Relaxed structures from a DFT study of thiophene adsorbed on a free monolayer of MoS2

They can include metastable forms and reference structures, such as a clean host or a free molecule. Learned potentials proposed many of the starting structures, and made any amorphous part.

A slab (C4H4Mo16S33), relaxed in r2SCAN+rVV10 with the first atom held:
57
Lattice="12.6927 0 0 -6.3464 10.9922 0 0 0 24" pbc="T T F"
S 1.587 0.916 5
S 4.76 0.917 5.003
S 7.933 0.917 5.004
S 11.104 0.917 4.999
S 0 3.665 4.994
S 3.174 3.664 4.999
S 6.346 3.664 5.002
S 9.518 3.664 4.999
S -1.586 6.415 5
S 1.586 6.415 4.997
S 4.761 6.413 5
S 7.934 6.413 5.001
S -3.172 9.161 5.002
S 0 9.162 5.003
S 3.172 9.162 5
S 6.347 9.161 5
Mo 0 1.834 6.553
Mo 3.172 1.833 6.557
Mo 6.346 1.833 6.559
Mo 9.52 1.834 6.557
Mo -1.586 4.58 6.552
Mo 1.586 4.582 6.551
Mo 4.76 4.581 6.555
Mo 7.933 4.581 6.555
Mo -3.172 7.329 6.557
Mo 0.001 7.329 6.556
Mo 3.173 7.329 6.553
Mo 6.347 7.329 6.556
Mo -4.759 10.077 6.556
Mo -1.586 10.077 6.559
Mo 1.587 10.077 6.558
Mo 4.76 10.077 6.554
S 1.585 0.918 8.111
S 4.758 0.918 8.114
S 7.934 0.918 8.114
S 11.109 0.917 8.111
S 0 3.665 8.101
S 3.17 3.668 8.111
S 6.346 3.667 8.112
S 9.522 3.667 8.111
S -1.585 6.409 8.112
S 1.588 6.411 8.108
S 4.759 6.413 8.111
S 7.933 6.412 8.112
S -3.174 9.161 8.113
S 0.001 9.16 8.113
S 3.175 9.16 8.111
S 6.346 9.162 8.111
H 10.533 2.341 11.143
H 0.19 1.154 11.157
C 0.05 2.224 11.218
C -1.215 2.864 11.211
H 2.146 2.911 11.333
C 1.087 3.114 11.309
C -1.115 4.227 11.297
H -1.908 4.957 11.308
S 0.518 4.725 11.388

A slab (C4H4Mo16S33), relaxed in r2SCAN+rVV10 with the first atom held:
57
Lattice="12.6927 0 0 -6.3464 10.9922 0 0 0 24" pbc="T T F"
S 1.587 0.916 5
S 4.759 0.916 4.997
S 7.936 0.917 4.996
S 11.108 0.917 5
S 0.002 3.664 4.999
S 3.174 3.664 4.997
S 6.348 3.664 4.991
S 9.522 3.664 4.996
S -1.586 6.413 4.998
S 1.587 6.412 4.998
S 4.762 6.415 4.995
S 7.933 6.414 4.997
S -3.173 9.161 4.999
S 0.001 9.161 4.998
S 3.176 9.162 4.997
S 6.347 9.162 5
Mo 6.347 1.833 6.55
Mo 4.762 4.581 6.549
Mo 7.934 4.58 6.549
Mo 0.001 1.833 6.556
Mo 3.175 1.833 6.554
Mo 9.52 1.834 6.554
Mo -1.585 4.581 6.552
Mo 1.589 4.581 6.553
Mo -3.173 7.329 6.553
Mo 0.001 7.329 6.553
Mo 3.175 7.329 6.551
Mo 6.347 7.328 6.553
Mo -4.759 10.077 6.556
Mo -1.586 10.077 6.553
Mo 1.588 10.077 6.552
Mo 4.761 10.077 6.555
S 1.589 0.917 8.111
S 4.763 0.918 8.108
S 7.932 0.917 8.107
S 11.106 0.918 8.111
S 0.001 3.666 8.109
S 3.178 3.667 8.11
S 6.348 3.665 8.099
S 9.519 3.668 8.107
S -1.586 6.412 8.108
S 1.589 6.413 8.108
S 4.76 6.411 8.107
S 7.933 6.409 8.109
S -3.171 9.16 8.11
S 0.001 9.162 8.108
S 3.173 9.16 8.109
S 6.347 9.159 8.11
H 6.384 1.119 11.148
H 8.627 2.495 11.142
C 6.435 2.197 11.216
C 7.643 2.938 11.212
H 4.29 2.709 11.336
C 5.329 2.998 11.313
C 7.431 4.287 11.307
H 8.162 5.08 11.324
S 5.763 4.649 11.403

A slab (C4H4Mo16S33), relaxed in r2SCAN+rVV10 with the first atom held:
57
Lattice="12.6927 0 0 -6.3464 10.9922 0 0 0 24" pbc="T T F"
S 1.587 0.916 5
S 4.76 0.918 4.998
S 7.932 0.917 5
S 11.105 0.916 5.001
S -0.001 3.664 5
S 3.174 3.666 5
S 6.346 3.665 5.003
S 9.517 3.664 5.002
S -1.59 6.412 4.998
S 1.588 6.413 4.999
S 4.759 6.413 5.004
S 7.931 6.412 5.003
S -3.175 9.159 4.999
S 0 9.16 4.994
S 3.174 9.159 5
S 6.346 9.159 5.002
Mo 0 1.832 6.556
Mo 3.173 1.833 6.554
Mo 6.345 1.832 6.556
Mo 9.518 1.832 6.557
Mo -1.588 4.58 6.554
Mo 1.586 4.58 6.554
Mo 4.759 4.581 6.558
Mo 7.932 4.58 6.559
Mo -3.173 7.329 6.557
Mo -0.001 7.329 6.552
Mo 3.172 7.329 6.557
Mo 6.346 7.329 6.559
Mo -4.76 10.077 6.556
Mo -1.586 10.077 6.551
Mo 1.585 10.075 6.552
Mo 4.759 10.076 6.556
S 1.587 0.917 8.111
S 4.758 0.914 8.109
S 7.931 0.912 8.113
S 11.105 0.916 8.111
S -0.001 3.665 8.11
S 3.171 3.664 8.111
S 6.345 3.663 8.113
S 9.52 3.664 8.112
S -1.586 6.412 8.109
S 1.583 6.412 8.11
S 4.758 6.413 8.114
S 7.934 6.413 8.114
S -3.17 9.163 8.111
S -0.001 9.16 8.102
S 3.17 9.163 8.111
S 6.346 9.162 8.113
H -0.113 6.585 11.125
C -0.032 7.661 11.204
H 2.168 7.897 11.171
C 1.196 8.367 11.229
H -2.164 8.23 11.287
C -1.117 8.492 11.287
C 1.02 9.722 11.331
S -0.639 10.13 11.399
H 1.77 10.496 11.368
